Relaxed point defects in Rb2Hg2PdI8 (C2/m)

Each is one defect in a periodic cell, named by the atoms that it adds and removes. Nearby atoms may have rearranged, and its site needn't be the most stable one. Unless it was free, the lattice is the bulk crystal's, which may come from another functional.

One interstitial Cu atom (CuHg8I32Pd4Rb8, charge -3), loosely relaxed in r2SCAN+rVV10:
53
Lattice="-3.4976 7.6956 10.2591 3.4976 7.6956 -10.2591 -9.1869 0 -10.4698" pbc="T T T"
I -3.183 7.958 -15.572
Hg -5.975 8.389 -15.59
I -7.024 8.153 -13.043
Rb -7.569 4 -12.394
Rb -1.171 7.71 -12.284
Rb -7.404 11.777 -12.171
I -4.285 5.745 -11.69
I -4.213 9.895 -11.669
Pd -2.903 3.881 -10.439
I -7.803 2.024 -9.346
I -7.864 5.971 -9.255
I -7.927 9.664 -9.224
I -1.469 9.685 -9.168
I -7.933 13.733 -9.166
I -1.54 5.716 -9.096
Rb -4.695 7.793 -8.664
Cu -2.789 11.496 -7.775
I -4.725 3.785 -7.493
I -5.26 11.819 -7.511
I 1.515 8.151 -7.263
Hg -2.506 4.494 -5.561
Hg -2.49 10.369 -5.473
I -2.781 7.292 -5.424
I -6.445 7.98 -5.354
I -0.342 2.81 -5.3
I -8.922 4.022 -5.263
Hg -9.155 8.143 -5.289
I -9.121 11.492 -5.328
Hg -6.272 3.476 -5.136
I 0.236 12.013 -4.991
Hg -6.422 11.466 -4.853
Hg 0.463 6.083 -4.663
I -10.948 7.846 -3.17
I -4.337 3.774 -3.145
I -4.424 11.651 -3.05
Rb -4.576 7.832 -2.066
I -7.801 9.765 -1.503
I -7.603 5.855 -1.422
I -1.419 9.683 -1.398
I -1.496 1.983 -1.322
I -1.506 5.959 -1.297
I -1.453 13.653 -1.295
Pd -6.214 3.961 -0.201
Pd -0.081 7.821 -0.069
Pd -0.088 0.153 -0.048
I -5 9.684 1.036
I -4.947 5.747 1.383
Rb -8.171 7.817 1.66
Rb -1.676 3.969 1.817
Rb -1.859 11.651 1.814
I -1.837 7.716 3.022
I -6.56 7.421 4.994
Hg -3.82 7.176 5.12

One interstitial Cu atom (CuHg8I32Pd4Rb8, charge +2, atomic moments summing to 0.8 μB), relaxed in HSE06:
53
Lattice="-3.4976 7.6956 10.2591 3.4976 7.6956 -10.2591 -9.1869 0 -10.4698" pbc="T T T"
Hg -5.551 8.392 -16.394
I -3.037 7.604 -15.651
I -7.028 7.668 -13.867
Rb -7.348 3.837 -12.362
Rb -7.324 11.452 -12.318
Rb -1.022 7.79 -12.099
I -4.135 5.681 -11.761
I -4.145 9.675 -11.69
Pd -9.155 0.022 -10.456
Pd -9.142 7.694 -10.509
Pd -2.86 11.544 -10.358
I -7.666 1.887 -9.298
I -7.695 13.499 -9.269
I -1.566 5.7 -9.054
I -7.957 5.836 -9.091
I -7.901 9.526 -9.115
I -1.64 9.754 -8.906
Rb -4.673 7.629 -8.547
I 1.802 7.797 -7.847
I -4.997 11.606 -7.382
I -5.017 3.862 -7.279
Hg -8.703 7.706 -6.696
Cu -7.039 13.108 -6.706
Hg -2.549 4.046 -6.346
Hg -2.657 12.085 -6.13
I -8.807 11.581 -5.456
I -8.93 3.64 -5.385
I -2.731 7.706 -5.269
I -0.14 4.07 -5.223
I -6.515 7.641 -5.205
I -0.159 11.807 -5.143
Hg -0.445 7.408 -3.99
Hg -6.672 3.882 -3.882
Hg -6.718 11.463 -3.725
I -4.074 11.531 -3.276
I -4.086 3.755 -3.237
I -10.881 7.605 -2.702
Rb -4.418 7.71 -1.879
I -7.563 5.659 -1.585
I -7.598 9.673 -1.486
I -1.208 5.871 -1.427
I -1.188 9.527 -1.434
I -1.354 1.885 -1.262
I -1.439 13.558 -1.187
Pd -6.346 11.544 -0.114
I -5.064 5.708 1.208
I -5.032 9.73 1.232
Rb -1.928 3.908 1.724
Rb -8.059 7.787 1.665
Rb -1.863 11.466 1.752
I -2.16 7.771 3.338
I -6.179 7.558 5.061
Hg -3.677 7.228 5.986

One interstitial Cu atom (CuHg8I32Pd4Rb8, charge +1), relaxed in HSE06:
53
Lattice="-3.4976 7.6956 10.2591 3.4976 7.6956 -10.2591 -9.1869 0 -10.4698" pbc="T T T"
Pd -5.677 7.698 -20.673
Hg -5.559 8.284 -16.447
I -3.055 7.683 -15.595
I -7.013 7.72 -13.629
Rb -7.34 3.79 -12.261
Rb -7.334 11.529 -12.294
Rb -0.947 7.766 -12.073
I -4.098 5.69 -11.773
I -4.135 9.678 -11.709
Pd -9.129 7.682 -10.53
Pd -2.873 11.546 -10.369
I -7.853 9.524 -9.173
I -7.834 13.502 -9.166
I -7.88 1.839 -9.08
I -1.532 5.687 -9.056
I -7.886 5.837 -9.143
I -1.658 9.748 -8.926
Rb -4.684 7.644 -8.58
I -4.961 3.847 -7.272
I -5.012 11.682 -7.349
I 1.326 7.797 -7.219
Hg -8.827 7.639 -6.631
Cu -7.095 13.197 -6.623
Hg -2.517 3.966 -6.282
Hg -2.581 11.933 -6.234
I -8.957 3.71 -5.353
I -8.834 11.612 -5.422
I -6.533 7.684 -5.298
I -0.103 3.904 -5.207
I -2.696 7.579 -5.234
I -0.152 11.665 -5.193
Hg -0.318 7.59 -4.084
Hg -6.675 3.934 -3.96
Hg -6.693 11.492 -3.779
I -10.492 7.689 -3.35
I -4.076 11.504 -3.277
I -4.132 3.796 -3.207
Rb -4.404 7.684 -1.886
I -7.596 5.675 -1.556
I -7.594 9.685 -1.486
I -1.214 5.847 -1.419
I -1.212 9.511 -1.433
I -1.228 1.819 -1.347
I -1.254 13.569 -1.326
Pd -6.318 11.546 -0.129
I -5.085 5.703 1.21
I -5.026 9.724 1.216
Rb -8.136 7.787 1.616
Rb -1.908 3.856 1.68
Rb -1.839 11.487 1.701
I -2.166 7.698 3.041
I -6.166 7.584 5.045
Hg -3.787 7.526 6.231

One interstitial Cu atom (CuHg8I32Pd4Rb8, atomic moments summing to 0.9 μB), relaxed in HSE06:
53
Lattice="-3.4976 7.6956 10.2591 3.4976 7.6956 -10.2591 -9.1869 0 -10.4698" pbc="T T T"
Pd -5.688 7.709 -20.677
Hg -5.545 8.267 -16.486
I -3.052 7.664 -15.61
I -7.055 7.648 -13.642
Rb -7.348 3.816 -12.3
Rb -7.349 11.502 -12.285
Rb -0.989 7.755 -12.071
I -4.212 5.808 -11.802
I -4.159 9.685 -11.691
Pd -9.126 7.692 -10.512
Pd -2.882 11.55 -10.368
I -7.871 5.829 -9.16
I -7.818 13.511 -9.195
I -7.885 1.844 -9.085
I -7.821 9.512 -9.15
I -1.42 5.798 -8.977
I -1.639 9.779 -8.918
Rb -4.633 7.589 -8.566
I -5.002 11.657 -7.379
I -4.966 3.819 -7.24
I 1.326 7.76 -7.229
Hg -2.325 3.886 -6.763
Cu -7.066 13.174 -6.676
Hg -8.809 7.61 -6.584
Hg -2.609 11.871 -6.176
I -8.715 11.567 -5.421
I -8.963 3.7 -5.334
I -6.495 7.56 -5.296
I -0.166 3.964 -5.155
I -2.746 7.706 -5.205
I -0.136 11.682 -5.2
Hg -0.313 7.555 -4.204
Hg -6.628 3.954 -4.024
Hg -6.768 11.522 -3.465
I -10.532 7.728 -3.348
I -4.066 11.527 -3.3
I -4.123 3.806 -3.191
Rb -4.446 7.737 -1.869
I -7.629 5.652 -1.557
I -7.709 9.565 -1.535
I -1.257 5.89 -1.397
I -1.239 9.524 -1.376
I -1.265 1.824 -1.334
I -1.272 13.581 -1.318
Pd -6.323 11.549 -0.117
I -5.081 5.701 1.202
I -4.943 9.628 1.316
Rb -8.116 7.83 1.624
Rb -1.901 3.898 1.681
Rb -1.835 11.499 1.771
I -2.128 7.735 3.048
I -6.205 7.573 5.052
Hg -3.806 7.54 6.188

One interstitial Cu atom (CuHg8I32Pd4Rb8, charge -1), relaxed in HSE06:
53
Lattice="-3.4976 7.6956 10.2591 3.4976 7.6956 -10.2591 -9.1869 0 -10.4698" pbc="T T T"
Cu -5.64 7.543 -18.15
Hg -5.295 6.614 -15.786
I -2.449 8.187 -15.385
I -7.262 7.778 -13.377
Rb -7.372 11.479 -12.379
Rb -7.439 3.954 -12.299
Rb -0.935 7.766 -12.108
I -4.139 5.694 -11.879
I -4.16 9.774 -11.744
Pd -2.908 3.887 -10.394
I -7.827 13.486 -9.338
I -1.554 5.723 -9.161
I -7.881 5.86 -9.164
I -7.854 9.538 -9.189
I -7.875 1.817 -9.118
I -1.66 9.79 -9.014
Rb -4.667 7.705 -8.642
I 1.038 7.875 -7.448
I -4.911 4.051 -7.296
I -5.089 11.722 -7.223
Hg -8.741 7.608 -6.462
Hg -2.556 11.735 -6.438
Hg -2.744 4.326 -5.721
I -9.003 3.995 -5.358
I -6.359 7.648 -5.301
I -9.047 10.897 -5.278
I -0.11 4.117 -5.199
I -2.667 7.583 -5.196
I -0.204 11.593 -5.21
Hg 0.029 7.593 -4.793
Hg -6.577 3.155 -4.506
Hg -6.755 11.267 -3.945
I -10.374 7.504 -3.255
I -4.302 4.054 -3.165
I -4.206 11.465 -3.217
Rb -4.548 7.772 -1.834
I -1.253 1.887 -1.399
I -7.695 5.758 -1.441
I -7.767 9.703 -1.362
I -1.297 13.583 -1.435
I -1.426 5.874 -1.256
I -1.374 9.556 -1.293
Pd -12.617 7.708 -0.361
Pd -6.411 3.922 -0.114
Pd -0.03 7.706 -0.017
I -5.086 5.747 1.238
I -5.099 9.792 1.259
Rb -8.145 7.719 1.735
Rb -1.874 11.608 1.697
Rb -1.837 3.837 1.765
I -2.04 7.704 3.043
I -5.969 7.792 5.095
Hg -3.501 7.564 5.952

One interstitial Cu atom (CuHg8I32Pd4Rb8, charge +3), relaxed in HSE06:
53
Lattice="-3.4976 7.6956 10.2591 3.4976 7.6956 -10.2591 -9.1869 0 -10.4698" pbc="T T T"
Hg -5.103 7.591 -17.057
I -3.045 7.609 -15.332
I -7.6 7.631 -12.672
Rb -7.245 11.625 -12.378
Rb -7.347 3.757 -12.294
Rb -0.997 7.795 -12.12
I -4.118 5.67 -11.773
I -4.088 9.726 -11.715
Pd -9.172 7.731 -10.498
Pd -2.873 3.872 -10.325
I -7.648 9.611 -9.349
I -7.75 5.831 -9.244
I -7.899 1.814 -9.105
I -1.554 5.731 -9.053
I -7.964 13.536 -9.115
I -1.549 9.733 -8.991
Rb -4.614 7.647 -8.608
I -5.089 3.993 -7.277
I -5.032 11.811 -7.263
Hg -2.358 11.586 -6.836
I 1.383 7.781 -6.735
Hg -2.654 4.373 -6.278
Hg -8.997 8.213 -6.199
I -9.03 11.332 -5.422
I -8.966 3.67 -5.321
I -6.467 7.937 -5.314
Cu -4.589 13.476 -5.261
I -2.689 7.684 -5.178
I -0.237 4.151 -5.095
I -0.237 11.669 -5.142
Hg -0.206 7.133 -4.272
Hg -6.631 3.856 -4.088
Hg -6.813 10.987 -3.886
I -10.65 7.664 -3.819
I -4.255 11.718 -3.33
I -4.118 3.887 -3.222
Rb -4.542 7.77 -1.91
I -7.585 5.711 -1.501
I -1.246 1.857 -1.386
I -7.664 9.701 -1.392
I -1.266 13.587 -1.42
I -1.416 9.648 -1.267
I -1.505 5.841 -1.153
Pd -6.288 3.884 -0.156
I -4.992 5.75 1.186
I -5.115 9.761 1.36
Rb -8.159 7.731 1.667
Rb -1.786 3.752 1.843
Rb -1.943 11.644 1.792
I -1.555 7.82 2.15
I -6.268 7.698 4.949
Hg -4.009 6.814 6.146
Pd -3.483 7.712 10.212

One interstitial Cu atom (CuHg8I32Pd4Rb8, charge -3), relaxed in HSE06:
53
Lattice="-3.4976 7.6956 10.2591 3.4976 7.6956 -10.2591 -9.1869 0 -10.4698" pbc="T T T"
I -3.176 7.993 -15.598
Hg -5.951 8.446 -15.63
I -6.949 8.194 -13.085
Rb -7.545 4 -12.348
Rb -1.145 7.688 -12.278
Rb -7.395 11.786 -12.147
I -4.276 5.752 -11.67
I -4.169 9.923 -11.691
Pd -2.897 3.885 -10.455
I -7.826 2.007 -9.314
I -7.884 5.996 -9.253
I -7.935 9.637 -9.233
I -1.496 9.708 -9.185
I -7.968 13.76 -9.158
I -1.541 5.697 -9.112
Rb -4.723 7.795 -8.676
Cu -2.804 11.484 -7.715
I -4.737 3.76 -7.452
I -5.309 11.816 -7.498
I 1.484 8.241 -7.222
Hg -2.522 4.44 -5.62
I -0.368 2.83 -5.363
I -2.818 7.156 -5.423
Hg -9.153 8.179 -5.362
Hg -2.45 10.32 -5.404
I -8.878 4.016 -5.275
I -6.468 7.977 -5.35
I -9.114 11.456 -5.302
Hg -6.263 3.428 -5.079
I 0.301 12.03 -4.981
Hg -6.416 11.459 -4.877
Hg 0.478 6.105 -4.655
I -10.953 7.88 -3.251
I -4.289 3.736 -3.179
I -4.457 11.669 -3.063
Rb -4.558 7.828 -2.044
I -7.809 9.779 -1.477
I -7.579 5.862 -1.42
I -1.407 9.67 -1.383
I -1.479 1.986 -1.31
I -1.489 5.97 -1.294
I -1.443 13.686 -1.277
Pd -6.233 3.977 -0.188
Pd -0.09 7.819 -0.067
Pd -0.117 0.169 -0.008
I -5.027 9.693 1.021
I -4.961 5.74 1.368
Rb -8.203 7.815 1.627
Rb -1.692 3.982 1.801
Rb -1.867 11.639 1.775
I -1.871 7.725 3.055
I -6.526 7.42 4.985
Hg -3.828 7.091 5.155

One interstitial F atom (FHg8I32Pd4Rb8, charge -1), relaxed in r2SCAN+rVV10:
53
Lattice="-3.4976 7.6956 10.2591 3.4976 7.6956 -10.2591 -9.1869 0 -10.4698" pbc="T T T"
Pd -5.674 7.665 -20.611
Hg -5.388 7.402 -16.618
I -3.107 8.109 -15.398
I -7.085 7.769 -13.504
Rb -7.326 3.865 -12.165
Rb -1.024 7.596 -12.209
Rb -7.444 11.543 -12.248
I -4.105 5.661 -11.714
I -4.234 9.699 -11.712
Pd -2.891 11.49 -10.322
I -7.906 9.491 -9.227
I -1.479 9.586 -9.151
I -7.981 5.808 -9.104
I -7.85 1.832 -9.036
I -1.438 5.639 -8.991
I -7.852 13.525 -8.984
Rb -4.639 7.448 -8.624
I -4.837 10.892 -7.568
I -4.999 3.868 -7.236
I 1.313 7.672 -7.138
Hg -2.448 3.954 -6.423
Hg -8.879 7.456 -6.365
F -4.431 13.653 -6.224
Hg -2.684 12.372 -6.032
I -9.11 4.078 -5.279
I -8.935 11.853 -5.313
I -2.752 7.531 -5.2
I -6.492 7.752 -5.238
I -0.326 11.432 -5.164
Hg -6.217 11.53 -5.198
I -0.116 3.925 -5.089
Hg -6.758 3.54 -4.08
Hg -0.361 7.712 -4.055
I -4.249 3.811 -3.169
I -10.399 7.82 -3.163
I -4.277 11.55 -3.24
Rb -4.642 7.661 -1.889
I -1.41 9.492 -1.373
I -7.686 9.699 -1.364
I -7.739 5.675 -1.338
I -1.433 5.793 -1.343
I -1.296 13.531 -1.268
I -1.295 1.826 -1.218
Pd -6.285 11.511 -0.097
Pd -0.097 7.649 -0.018
I -5.067 5.612 1.314
I -5.034 9.645 1.314
Rb -1.769 11.465 1.83
Rb -1.867 3.789 1.861
Rb -8.164 7.666 1.855
I -2.173 7.631 3.149
I -6.016 7.947 5.161
Hg -3.677 8.116 6.372

One interstitial F atom (FHg8I32Pd4Rb8, charge +1), relaxed in r2SCAN+rVV10:
53
Lattice="-3.4976 7.6956 10.2591 3.4976 7.6956 -10.2591 -9.1869 0 -10.4698" pbc="T T T"
Hg -5.523 7.614 -16.45
I -3.016 7.952 -15.452
I -6.93 7.47 -13.5
Rb -7.367 3.745 -12.152
Rb -1.065 7.73 -12.087
Rb -7.201 11.869 -11.963
I -4.148 5.576 -11.677
I -4.217 9.582 -11.56
Pd -9.132 7.703 -10.469
Pd -2.727 11.401 -10.357
Pd 3.382 7.724 -10.085
I -7.871 9.563 -9.096
I -7.92 1.888 -9.026
I -1.507 5.599 -9.038
I -7.919 5.856 -9.034
I -1.612 9.642 -8.781
I -8.105 13.608 -8.797
Rb -4.743 7.685 -8.535
I -4.842 3.826 -7.496
I -5.065 11.656 -7.262
I 1.212 7.788 -7.054
Hg -2.354 4.406 -6.414
Hg -8.892 7.66 -6.422
Hg -2.598 11.769 -6.273
Hg -6.609 3.377 -5.321
I -9.249 3.85 -5.242
I -2.671 7.467 -5.214
I -6.518 7.706 -5.201
I -9.042 11.447 -5.247
I -0.177 3.774 -4.995
I -0.244 11.715 -5.035
Hg -6.668 11.412 -4.052
Hg -0.256 7.567 -3.985
I -4.701 4.153 -3.297
I -10.578 7.703 -3.205
I -4.172 11.515 -3.128
I -6.991 5.378 -1.901
Rb -4.271 7.973 -1.815
I -1.018 9.565 -1.526
I -7.63 9.548 -1.409
I -1.38 1.846 -1.274
I -1.314 5.849 -1.298
I -1.394 13.545 -1.162
F -8.601 6.069 -0.811
Pd -6.339 11.415 -0.059
I -5.004 5.656 1.19
I -5.045 9.617 1.369
Rb -8.258 7.535 1.633
Rb -1.851 3.834 1.887
Rb -1.852 11.359 1.853
I -2.198 7.694 3.126
I -6.249 7.686 5.106
Hg -3.886 7.614 6.343

One interstitial F atom (FHg8I32Pd4Rb8, atomic moments summing to 0.8 μB), loosely relaxed in r2SCAN+rVV10:
53
Lattice="-3.4976 7.6956 10.2591 3.4976 7.6956 -10.2591 -9.1869 0 -10.4698" pbc="T T T"
Hg -5.477 7.712 -16.572
I -3.022 7.827 -15.44
I -6.969 7.489 -13.515
Rb -7.36 3.788 -12.207
Rb -1.034 7.665 -12.094
Rb -7.19 11.846 -11.983
I -4.155 5.626 -11.69
I -4.152 9.666 -11.693
Pd -9.15 7.708 -10.469
Pd -2.879 3.784 -10.287
Pd 3.423 7.69 -10.129
I -7.913 1.884 -9.091
I -7.849 9.556 -9.114
I -1.545 5.659 -9.004
I -7.914 5.867 -9.044
I -1.572 9.726 -8.974
I -8.179 13.575 -8.76
Rb -4.688 7.725 -8.606
I -4.996 3.915 -7.326
I -5.031 11.61 -7.285
I 1.214 7.942 -7.076
Hg -8.857 7.682 -6.452
Hg -2.527 11.723 -6.398
Hg -2.569 4.001 -6.155
I -9.098 3.758 -5.32
I -9.005 11.427 -5.284
I -2.703 7.502 -5.185
I -6.497 7.72 -5.205
I -0.105 3.911 -5.116
I -0.191 11.68 -5.103
Hg -6.529 3.515 -4.6
Hg -0.252 7.557 -4.08
Hg -6.691 11.439 -3.967
I -4.186 3.645 -3.267
I -10.522 7.67 -3.25
I -4.164 11.523 -3.135
I -7.21 5.594 -1.863
Rb -4.347 7.941 -1.796
I -1.083 9.572 -1.477
I -7.666 9.612 -1.382
I -1.302 1.812 -1.331
I -1.333 5.848 -1.283
I -1.362 13.518 -1.209
F -9.076 5.979 -0.423
Pd -6.234 3.838 -0.232
I -5.002 5.713 1.155
I -5.125 9.666 1.408
Rb -8.309 7.531 1.648
Rb -1.911 11.371 1.742
Rb -1.843 3.852 1.835
I -2.162 7.712 3.07
I -6.194 7.613 5.059
Hg -3.83 7.605 6.306

One interstitial F atom (FHg8I32Pd4Rb8, charge +1), loosely relaxed in HSE06:
53
Lattice="-3.4976 7.6956 10.2591 3.4976 7.6956 -10.2591 -9.1869 0 -10.4698" pbc="T T T"
Hg -5.525 7.653 -16.502
I -3.042 7.964 -15.494
I -6.932 7.469 -13.543
Rb -7.364 3.765 -12.139
Rb -1.033 7.716 -12.072
Rb -7.185 11.868 -11.945
I -4.12 5.569 -11.678
I -4.171 9.574 -11.558
Pd -9.135 7.714 -10.473
Pd -2.718 11.389 -10.352
Pd 3.38 7.717 -10.083
I -7.879 9.545 -9.092
I -7.93 1.865 -9.031
I -1.535 5.598 -9.021
I -7.95 5.871 -9.039
I -1.646 9.642 -8.766
I -8.134 13.611 -8.792
Rb -4.772 7.7 -8.547
I -4.85 3.831 -7.442
I -5.054 11.667 -7.245
I 1.199 7.81 -7.028
Hg -2.351 4.393 -6.44
Hg -8.883 7.674 -6.438
Hg -2.593 11.768 -6.28
Hg -6.612 3.334 -5.307
I -9.227 3.855 -5.237
I -2.647 7.441 -5.187
I -6.529 7.694 -5.217
I -9.031 11.453 -5.22
I -0.257 11.715 -5.05
I -0.197 3.794 -5.014
Hg -6.669 11.397 -4.041
Hg -0.265 7.557 -3.947
I -4.753 4.17 -3.291
I -10.596 7.703 -3.223
I -4.176 11.514 -3.162
I -6.962 5.369 -1.908
Rb -4.243 7.998 -1.779
I -1.012 9.563 -1.522
I -7.605 9.575 -1.409
I -1.355 1.832 -1.264
I -1.291 5.872 -1.304
I -1.37 13.553 -1.169
F -8.578 6.061 -0.845
Pd -6.331 11.425 -0.067
I -4.996 5.617 1.202
I -5.075 9.62 1.355
Rb -8.278 7.517 1.578
Rb -1.863 11.35 1.838
Rb -1.862 3.827 1.887
I -2.188 7.702 3.156
I -6.242 7.679 5.134
Hg -3.895 7.621 6.361

One interstitial F atom (FHg8I32Pd4Rb8, atomic moments summing to 0.8 μB), relaxed in HSE06:
53
Lattice="-3.4976 7.6956 10.2591 3.4976 7.6956 -10.2591 -9.1869 0 -10.4698" pbc="T T T"
Hg -5.469 7.743 -16.615
I -3.039 7.848 -15.479
I -6.982 7.475 -13.525
Rb -7.36 3.801 -12.192
Rb -1.005 7.644 -12.081
Rb -7.178 11.832 -11.993
I -4.124 5.633 -11.683
I -4.137 9.679 -11.689
Pd -9.13 7.709 -10.48
Pd -2.871 3.796 -10.294
Pd 3.403 7.701 -10.128
I -7.939 1.867 -9.075
I -7.902 5.871 -9.072
I -7.871 9.547 -9.107
I -1.569 5.651 -8.981
I -1.594 9.7 -8.971
I -8.235 13.583 -8.763
Rb -4.694 7.732 -8.579
I -5.006 3.924 -7.298
I -5.01 11.604 -7.258
I 1.206 7.944 -7.041
Hg -8.845 7.716 -6.477
Hg -2.508 11.701 -6.397
Hg -2.553 3.968 -6.231
I -9.088 3.76 -5.272
I -9.017 11.428 -5.257
I -6.496 7.711 -5.248
I -0.134 3.889 -5.141
I -2.689 7.579 -5.15
I -0.193 11.673 -5.11
Hg -6.543 3.457 -4.554
Hg -0.267 7.573 -4.039
Hg -6.7 11.431 -3.972
I -4.191 3.651 -3.281
I -10.544 7.692 -3.273
I -4.173 11.518 -3.17
I -7.196 5.607 -1.822
Rb -4.318 7.949 -1.774
I -1.067 9.574 -1.463
I -7.641 9.646 -1.399
I -1.298 1.819 -1.329
I -1.295 5.867 -1.304
I -1.325 13.539 -1.236
F -9.049 5.957 -0.472
Pd -6.226 3.82 -0.208
I -4.997 5.677 1.172
I -5.155 9.655 1.383
Rb -8.32 7.515 1.605
Rb -1.941 11.368 1.742
Rb -1.846 3.849 1.808
I -2.158 7.72 3.115
I -6.195 7.601 5.083
Hg -3.852 7.6 6.321

One interstitial F atom (FHg8I32Pd4Rb8, charge -1), relaxed in HSE06:
53
Lattice="-3.4976 7.6956 10.2591 3.4976 7.6956 -10.2591 -9.1869 0 -10.4698" pbc="T T T"
Pd -5.669 7.685 -20.631
Hg -5.397 7.43 -16.641
I -3.146 8.105 -15.386
I -7.109 7.738 -13.512
Rb -7.422 11.566 -12.252
Rb -7.266 3.874 -12.168
Rb -1.008 7.59 -12.197
I -4.109 5.638 -11.682
I -4.207 9.696 -11.695
Pd -2.888 11.489 -10.321
I -7.928 9.478 -9.208
I -1.481 9.604 -9.169
I -7.876 1.85 -9.065
I -7.992 5.823 -9.096
I -1.461 5.642 -9.011
I -7.888 13.557 -8.993
Rb -4.662 7.464 -8.634
I -4.835 10.838 -7.518
I -4.966 3.886 -7.243
I 1.311 7.649 -7.108
Hg -2.436 3.95 -6.447
Hg -8.878 7.47 -6.397
F -4.426 13.66 -6.24
Hg -2.708 12.353 -6.071
I -9.104 4.079 -5.259
I -6.514 7.732 -5.252
I -8.899 11.871 -5.315
I -2.738 7.543 -5.195
Hg -6.219 11.543 -5.198
I -0.351 11.472 -5.206
I -0.115 3.905 -5.127
Hg -6.772 3.552 -4.06
Hg -0.378 7.704 -4.024
I -4.296 11.535 -3.276
I -4.275 3.798 -3.171
I -10.385 7.854 -3.198
Rb -4.613 7.662 -1.856
I -1.394 9.474 -1.36
I -7.727 5.665 -1.317
I -1.406 5.794 -1.313
I -7.653 9.69 -1.335
I -1.275 1.822 -1.241
I -1.278 13.543 -1.247
Pd -6.294 11.511 -0.081
Pd -0.099 7.647 -0.001
I -5.076 5.605 1.298
I -5.03 9.668 1.3
Rb -8.187 7.653 1.834
Rb -1.785 11.45 1.839
Rb -1.901 3.767 1.861
I -2.17 7.64 3.175
I -5.982 7.926 5.168
Hg -3.67 8.093 6.399

One interstitial O atom (Hg8I32OPd4Rb8, charge -2), loosely relaxed in r2SCAN+rVV10:
53
Lattice="-3.4976 7.6956 10.2591 3.4976 7.6956 -10.2591 -9.1869 0 -10.4698" pbc="T T T"
Hg -5.631 7.681 -16.243
I -3.064 7.689 -15.501
I -7.124 7.358 -13.491
Rb -7.404 11.512 -12.306
Rb -7.512 3.767 -12.185
Rb -1.052 7.776 -12.106
I -4.221 5.663 -11.726
I -4.248 9.62 -11.69
Pd -2.885 3.846 -10.371
Pd -9.11 7.711 -10.37
I -7.855 13.555 -9.233
I -1.527 5.714 -9.11
I -7.691 9.596 -9.14
I -7.964 1.856 -9.047
I -7.815 5.865 -8.989
I -1.608 9.873 -8.997
Rb -4.556 7.708 -8.511
I -4.904 3.859 -7.233
I 1.322 7.584 -7.24
I -4.852 11.752 -7.164
Hg -2.425 12.598 -6.494
Hg -8.835 8.099 -6.425
Hg -2.552 3.166 -5.965
I -9.061 3.645 -5.313
I -6.463 7.776 -5.265
I -8.985 11.506 -5.303
I -2.776 7.123 -5.19
I -0.072 3.913 -5.139
I -0.144 10.682 -4.882
Hg -6.542 3.811 -4.439
Hg -0.345 7.958 -4.266
Hg -6.587 11.69 -4.139
I -10.691 7.804 -3.344
I -4.225 3.789 -3.102
I -4.12 11.647 -3.141
Rb -4.487 7.899 -2.048
I -7.744 5.652 -1.73
I -1.276 13.604 -1.485
I -7.703 9.665 -1.434
I -1.33 5.872 -1.153
I -1.294 9.542 -1.198
I -1.457 1.941 -1.149
Pd -6.427 3.889 -0.28
Pd -0.035 0.041 -0.013
I -5.072 5.858 0.783
I -5.039 9.741 1.257
Rb -8.225 7.722 1.663
Rb -1.801 11.707 1.72
Rb -2.075 4.159 2.112
I -2.045 8.122 2.898
O -4.027 5.652 3.951
I -6.325 8.042 5.104
Hg -3.377 6.677 5.606

One interstitial O atom (Hg8I32OPd4Rb8), loosely relaxed in r2SCAN+rVV10:
53
Lattice="-3.4976 7.6956 10.2591 3.4976 7.6956 -10.2591 -9.1869 0 -10.4698" pbc="T T T"
Hg -5.452 7.753 -16.529
I -3.005 7.733 -15.46
I -6.998 7.889 -13.486
Rb -7.37 11.622 -12.185
Rb -7.143 3.619 -12.108
Rb -1.037 7.733 -12.121
I -4.142 5.689 -11.74
I -4.164 9.721 -11.62
Pd -2.886 11.579 -10.277
Pd 3.427 7.703 -10.134
I -7.982 5.844 -9.17
I -7.9 9.537 -9.179
I -8.008 1.891 -8.987
I -1.547 5.769 -9.006
I -1.541 9.743 -8.954
I -7.912 13.583 -8.99
Rb -4.74 7.643 -8.583
I -5.043 3.891 -7.33
I -5.1 11.502 -7.306
I 1.289 7.721 -7.106
Hg -8.854 7.738 -6.483
Hg -2.536 3.745 -6.438
Hg -2.642 11.12 -6.252
I -9.127 3.827 -5.353
I -6.499 7.721 -5.256
I -2.696 7.985 -5.27
I -9.097 11.517 -5.292
I -0.239 3.899 -5.062
I -0.205 11.505 -5.108
Hg -6.629 11.609 -4.286
Hg -6.784 3.771 -4.102
Hg -0.276 8.345 -4.045
I -4.285 3.814 -3.21
I -10.52 7.655 -3.227
I -4.194 11.676 -3.215
I -1.067 5.557 -2.208
Rb -4.277 7.4 -1.728
I -7.423 9.654 -1.507
I -7.636 5.71 -1.44
I -1.339 1.827 -1.277
I -1.416 9.56 -1.336
I -1.332 13.553 -1.268
O -1.584 6.372 -0.497
Pd -6.266 11.576 -0.13
Pd -0.233 7.742 0.164
I -4.993 9.753 1.289
I -5.206 5.756 1.417
Rb -1.962 4.159 1.577
Rb -8.267 7.799 1.646
Rb -1.834 11.594 1.844
I -2.195 7.789 3.154
I -6.174 7.753 5.077
Hg -3.848 7.754 6.371
